Relaxed crystal structures

Lu2MgHfO6 (P21/c), relaxed in r2SCANh:
{"group": "P2_1/n", "cell": {"a": 5.306, "b": 5.592, "c": 7.909, "beta": 88.55}, "sites": [["Lu", "4e", 0.9732, 0.0637, 0.2448], ["Mg", "2c", 0, 0.5, 0], ["Hf", "2b", 0.5, 0, 0], ["O", "4e", 0.1393, 0.4372, 0.2548], ["O", "4e", 0.6932, 0.3018, 0.0782], ["O", "4e", 0.6904, 0.3051, 0.4334]]}

Lu2MgTaO5N (P21), relaxed in r2SCANh:
{"group": "P2_1", "cell": {"a": 5.273, "b": 5.571, "c": 7.842, "beta": 89.85}, "sites": [["Lu", "2a", 0.7348, 0.064, 0.9984], ["Lu", "2a", 0.7605, 0.9412, 0.5035], ["Mg", "2a", 0.7516, 0.5093, 0.7459], ["Ta", "2a", 0.241, 0.0084, 0.7615], ["N", "2a", 0.8619, 0.4604, 0.0094], ["O", "2a", 0.6241, 0.5654, 0.4967], ["O", "2a", 0.4284, 0.3192, 0.8085], ["O", "2a", 0.0721, 0.7106, 0.6761], ["O", "2a", 0.4303, 0.3349, 0.2034], ["O", "2a", 0.0521, 0.6998, 0.3185]]}

Lu2MgTaO5N (Pc), relaxed in r2SCANh:
{"group": "Pn", "cell": {"a": 5.288, "b": 5.559, "c": 7.884, "beta": 89.84}, "sites": [["Lu", "2a", 0.982, 0.8003, 0.249], ["Lu", "2a", 0.0059, 0.6828, 0.7607], ["Mg", "2a", -0.0138, 0.2405, 1.0122], ["Ta", "2a", 0.4941, 0.7486, 0.9982], ["N", "2a", 0.102, 0.1973, 0.275], ["O", "2a", 0.8658, 0.3069, 0.7638], ["O", "2a", 0.666, 0.0388, 0.0913], ["O", "2a", 0.3079, 0.4341, 0.9507], ["O", "2a", 0.6589, 0.0913, 0.4703], ["O", "2a", 0.2806, 0.453, 0.5799]]}

Lu2MgHfO6 (P21/c), relaxed in r2SCANh:
{"group": "P2_1/c", "cell": {"a": 5.249, "b": 7.3, "c": 6.168, "beta": 107.03}, "sites": [["Lu", "4e", 0.4872, 0.2611, 0.8718], ["Hf", "2a", 0, 0, 0], ["Mg", "2c", 0, 0, 0.5], ["O", "4e", 0.179, 0.2543, 0.045], ["O", "4e", 0.7257, 0.0686, 0.1734], ["O", "4e", 0.7189, 0.0624, 0.6879]]}

Lu2MgTaO5N (P21), relaxed in r2SCANh:
{"group": "P2_1", "cell": {"a": 5.322, "b": 5.596, "c": 7.735, "beta": 88.14}, "sites": [["Lu", "2a", 0.7254, 0.064, 0.9922], ["Lu", "2a", 0.7755, 0.9319, 0.5104], ["Mg", "2a", 0.7532, 0.4973, 0.7505], ["Ta", "2a", 0.2666, 0.9889, 0.7518], ["O", "2a", 0.8868, 0.4425, 0.0075], ["O", "2a", 0.6216, 0.5529, 0.4931], ["O", "2a", 0.4308, 0.2971, 0.8211], ["O", "2a", 0.0605, 0.7066, 0.6721], ["N", "2a", 0.4495, 0.3086, 0.1926], ["O", "2a", 0.0553, 0.6936, 0.3121]]}

Lu2MgWO4N2 (P21), relaxed in r2SCANh:
{"group": "P2_1", "cell": {"a": 5.302, "b": 5.644, "c": 7.618, "beta": 88.86}, "sites": [["Lu", "2a", 0.7287, 0.064, 0.9946], ["Lu", "2a", 0.7747, 0.9263, 0.5038], ["Mg", "2a", 0.7479, 0.49, 0.75], ["W", "2a", 0.2588, 0.9643, 0.7451], ["O", "2a", 0.8756, 0.4549, 0.0082], ["O", "2a", 0.6207, 0.5547, 0.4918], ["O", "2a", 0.4337, 0.2999, 0.8217], ["N", "2a", 0.0693, 0.7112, 0.6819], ["N", "2a", 0.4497, 0.3156, 0.1967], ["O", "2a", 0.0468, 0.6925, 0.3137]]}

LuMgHf2O5N (P21), relaxed in r2SCANh:
{"group": "P2_1", "cell": {"a": 5.305, "b": 5.511, "c": 7.959, "beta": 86.97}, "sites": [["Hf", "2a", 0.7058, 0.064, 0.9829], ["Lu", "2a", 0.7637, 0.9453, 0.5157], ["Mg", "2a", 0.7473, 0.5057, 0.7483], ["Hf", "2a", 0.2358, 0.9935, 0.7558], ["O", "2a", 0.9328, 0.418, 0.0035], ["O", "2a", 0.6217, 0.5675, 0.4877], ["O", "2a", 0.4286, 0.3069, 0.8349], ["O", "2a", 0.0461, 0.7003, 0.6546], ["N", "2a", 0.4664, 0.299, 0.1632], ["O", "2a", 0.1002, 0.6773, 0.2878]]}

Lu2MgTaO5N (P21), relaxed in r2SCANh:
{"group": "P2_1", "cell": {"a": 5.195, "b": 7.283, "c": 6.161, "beta": 106.6}, "sites": [["Lu", "2a", 0.4817, 0.261, 0.6205], ["Lu", "2a", 0.5061, 0.7312, 0.8796], ["Ta", "2a", 0.9802, -0.0005, 0.7239], ["Mg", "2a", 0.0055, -0.0069, 0.2373], ["O", "2a", 0.1709, 0.2423, 0.7978], ["O", "2a", 0.8302, 0.7459, 0.7113], ["O", "2a", 0.7379, 0.0617, 0.9191], ["O", "2a", 0.27, 0.9312, 0.5841], ["N", "2a", 0.7287, 0.0618, 0.4476], ["O", "2a", 0.2888, 0.9318, 0.0644]]}

Lu2MgTaO5N (Pc), relaxed in r2SCANh:
{"group": "Pn", "cell": {"a": 5.303, "b": 5.631, "c": 7.717, "beta": 89.43}, "sites": [["Lu", "2a", 0.977, 0.8131, 0.246], ["Lu", "2a", 0.0243, 0.68, 0.7482], ["Mg", "2a", -0.0006, 0.2514, -0.0027], ["Ta", "2a", 0.5083, 0.7705, 0.0008], ["O", "2a", 0.1244, 0.2019, 0.2522], ["O", "2a", 0.8643, 0.309, 0.7369], ["N", "2a", 0.6786, 0.0483, 0.0645], ["O", "2a", 0.3039, 0.4489, 0.9207], ["O", "2a", 0.6892, 0.0664, 0.4354], ["O", "2a", 0.2966, 0.4411, 0.5586]]}
